Relaxed point defects in Cu2GaAlTe4 (I-4)

Each is one defect in a periodic cell, named by the atoms that it adds and removes. Nearby atoms may have rearranged, and its site needn't be the most stable one. Unless it was free, the lattice is the bulk crystal's, which may come from another functional.

One interstitial H atom (Al6Cu12Ga6HTe24, charge +1), loosely relaxed in r2SCAN+rVV10:
49
Lattice="3.0042 -9.0127 -5.9765 3.0042 9.0127 -5.9765 9.0127 -3.0042 5.9765" pbc="T T T"
Cu 6.024 -3.015 -8.961
Al 9.088 -0.073 -8.911
Cu 5.99 3.059 -8.918
Te 4.505 -4.442 -7.483
Te 7.525 -1.592 -7.466
Te 4.529 1.54 -7.474
Ga 6.098 -5.957 -6.065
Cu 3.024 -2.996 -5.985
Cu 9.031 -3.024 -5.963
Ga 6.045 -0.011 -5.969
Ga 12.013 -0.003 -5.966
Cu 3.024 2.996 -5.988
Ga 5.964 6.022 -5.944
Te 4.539 -7.602 -4.571
Te 7.593 -4.517 -4.462
Te 13.583 -4.526 -4.464
Te 4.455 -1.501 -4.487
Te 10.458 -1.508 -4.476
Te 7.602 1.5 -4.483
Te 4.445 4.482 -4.469
H 4.494 -6.262 -3.316
Cu 9.048 -6.02 -2.994
Al 6.035 -2.981 -3.007
Al 12.022 -3.01 -2.998
Cu 3.021 0.007 -3.002
Cu 9.026 -0.002 -2.985
Al 6.049 3.004 -2.997
Al 12.017 3.008 -2.98
Te 10.505 -10.552 -1.518
Te 7.527 -7.437 -1.503
Te 10.53 -4.572 -1.504
Te 4.54 -4.524 -1.46
Te 1.514 -1.412 -1.496
Te 7.53 -1.443 -1.496
Te 4.544 1.425 -1.522
Te 10.533 1.431 -1.5
Te 7.532 4.564 -1.493
Cu 11.919 5.956 -0.061
Cu 6.026 -6.012 0.002
Ga 9.035 -3.01 -0.003
Cu 6.029 -0.009 -0.003
Ga 9.027 2.99 -0.01
Te 10.589 -7.491 1.485
Te 7.465 -4.51 1.494
Te 4.599 -1.525 1.483
Te 10.596 -1.502 1.487
Te 7.464 1.491 1.487
Cu 6.024 -3.02 2.987
Al 9.032 -0.005 2.966

One interstitial H atom (Al6Cu12Ga6HTe24, charge -1), loosely relaxed in r2SCAN+rVV10:
49
Lattice="3.0042 -9.0127 -5.9765 3.0042 9.0127 -5.9765 9.0127 -3.0042 5.9765" pbc="T T T"
Cu 6.077 -2.94 -8.927
Te 4.601 1.522 -7.517
Te 4.538 -4.355 -7.439
Te 7.627 -1.57 -7.447
Ga 6.008 -5.983 -5.998
Cu 9.162 -3.079 -6.02
Ga 6.081 -0.018 -5.985
Cu 3.108 2.929 -6.027
Ga 5.971 6.01 -5.977
Cu 8.992 3.032 -5.945
Te 4.458 -7.5 -4.51
Te 7.551 -4.432 -4.516
Te 13.665 -4.439 -4.473
Te 4.443 -1.457 -4.489
Te 10.521 -1.501 -4.522
Te 7.57 1.526 -4.456
Te 4.446 4.491 -4.465
Al 6.03 -8.99 -3.01
Cu 3.031 -5.977 -3.031
Cu 8.889 -5.923 -2.953
Al 5.985 -2.972 -3.005
Al 12.049 -3.003 -3.011
Cu 2.982 0.019 -2.994
Cu 9.043 -0.018 -3.039
Al 6.092 3.103 -2.931
Te 10.663 -10.41 -1.67
Te 4.483 1.499 -1.561
Te 7.477 -7.431 -1.468
Te 10.514 -4.558 -1.533
Te 4.504 -4.546 -1.506
Te 1.484 -1.429 -1.516
Te 7.502 -1.413 -1.527
Te 10.6 1.359 -1.549
Te 7.709 4.452 -1.417
Ga 9.094 -9.038 -0.101
Cu 5.898 -0.028 -0.076
Cu 12.005 -5.963 0.015
Ga 9.003 -3 -0.039
Ga 9.297 2.601 0.394
Te 10.604 -1.529 1.418
Te 10.574 -7.49 1.471
Te 7.446 -4.471 1.495
Te 4.558 -1.532 1.495
Te 7.165 1.538 1.477
H 10.049 1.461 1.524
Al 9.21 0.369 2.625
Al 9.004 -6.001 2.962
Cu 6.041 -2.957 3.061
Cu 8.977 -2.913 5.881

One interstitial H atom (Al6Cu12Ga6HTe24, charge -3), loosely relaxed in r2SCAN+rVV10:
49
Lattice="3.0042 -9.0127 -5.9765 3.0042 9.0127 -5.9765 9.0127 -3.0042 5.9765" pbc="T T T"
Cu 5.989 -0.01 -11.793
Cu 5.921 -3.086 -8.942
Te 4.412 1.733 -7.66
Te 4.326 -4.568 -7.613
Te 7.594 -1.657 -7.606
Ga 5.862 -0.078 -6.114
Ga 5.914 -5.923 -6.039
Cu 3.094 3.071 -6.006
Cu 8.917 -2.986 -5.926
Ga 12.018 0.01 -5.923
Cu 9.041 2.968 -5.889
Te 7.524 -4.519 -4.452
Te 10.383 -1.496 -4.505
Te 7.522 1.512 -4.468
Te 4.462 4.543 -4.492
Te 4.504 -7.506 -4.441
Te 13.513 -4.49 -4.394
Te 4.345 -1.676 -4.372
Cu 3.055 -5.914 -3.057
Al 6.072 -9.062 -2.987
Al 11.921 -2.96 -2.956
Cu 9.02 0.049 -3.011
Al 6.018 3.031 -3.021
Cu 9.03 -5.934 -2.902
Al 5.97 -3.035 -2.935
Cu 3.056 -0.093 -2.871
Al 12.064 2.978 -2.945
Cu 8.975 6.005 -2.918
Te 7.515 -7.449 -1.473
Te 7.481 -1.368 -1.545
Te 10.552 1.425 -1.491
Te 4.481 1.524 -1.509
Te 7.381 4.646 -1.488
Te 10.491 -10.64 -1.381
Te 4.54 -4.617 -1.419
Te 10.383 -4.375 -1.399
Te 1.452 -1.425 -1.407
Cu 11.983 -5.963 -0.18
Cu 6.026 0.133 -0.064
Ga 8.975 3.051 -0.065
Ga 3.067 -2.961 0.04
Ga 8.796 -2.632 0.376
Te 10.615 -7.416 1.438
Te 10.865 -1.508 1.517
Te 4.694 -1.423 1.469
Te 7.414 1.571 1.519
Te 7.435 -4.543 1.609
H 7.963 -1.464 1.553
Al 8.764 -0.388 2.634

One interstitial H atom (Al6Cu12Ga6HTe24, charge -2, atomic moments summing to 0.6 μB), loosely relaxed in r2SCAN+rVV10:
49
Lattice="3.0042 -9.0127 -5.9765 3.0042 9.0127 -5.9765 9.0127 -3.0042 5.9765" pbc="T T T"
Cu 6.084 -2.926 -8.933
Te 4.545 -4.373 -7.475
Te 4.595 1.546 -7.493
Te 7.633 -1.581 -7.432
Ga 6.01 -5.973 -5.988
Cu 9.164 -3.076 -6.002
Cu 3.028 -2.958 -6.013
Ga 6.084 -0.009 -5.986
Cu 3.093 2.934 -6.002
Ga 5.965 6.003 -5.969
Cu 8.983 3.043 -5.914
Te 4.469 -7.511 -4.487
Te 7.567 -4.423 -4.49
Te 13.707 -4.398 -4.477
Te 4.438 -1.464 -4.496
Te 10.539 -1.507 -4.522
Te 4.431 4.488 -4.466
Te 7.57 1.531 -4.436
Al 6.037 -8.997 -2.991
Cu 3.041 -5.981 -3.016
Al 5.989 -2.961 -3.007
Al 12.1 -2.995 -3.026
Cu 2.959 0.015 -3.019
Cu 9.057 -0.024 -3.043
Cu 8.858 -5.925 -2.904
Al 6.071 3.099 -2.928
Cu 9.038 6.066 -2.893
Te 10.67 -10.396 -1.672
Te 10.552 -4.557 -1.572
Te 10.646 1.341 -1.589
Te 4.468 1.485 -1.575
Te 4.516 -4.54 -1.498
Te 1.488 -1.439 -1.522
Te 7.511 -1.418 -1.53
Te 7.459 -7.438 -1.423
Te 7.674 4.461 -1.428
Ga 9.116 -9.032 -0.084
Ga 9.006 -3.043 -0.051
Cu 5.886 -0.048 -0.109
Ga 9.236 2.619 0.361
Te 10.575 -1.53 1.412
Te 10.63 -7.476 1.45
Te 7.44 -4.481 1.535
Te 4.554 -1.533 1.493
Te 7.063 1.508 1.507
H 10.026 1.464 1.518
Al 9.176 0.399 2.582
Al 9.025 -6.036 2.95
Cu 9.002 -2.889 5.868
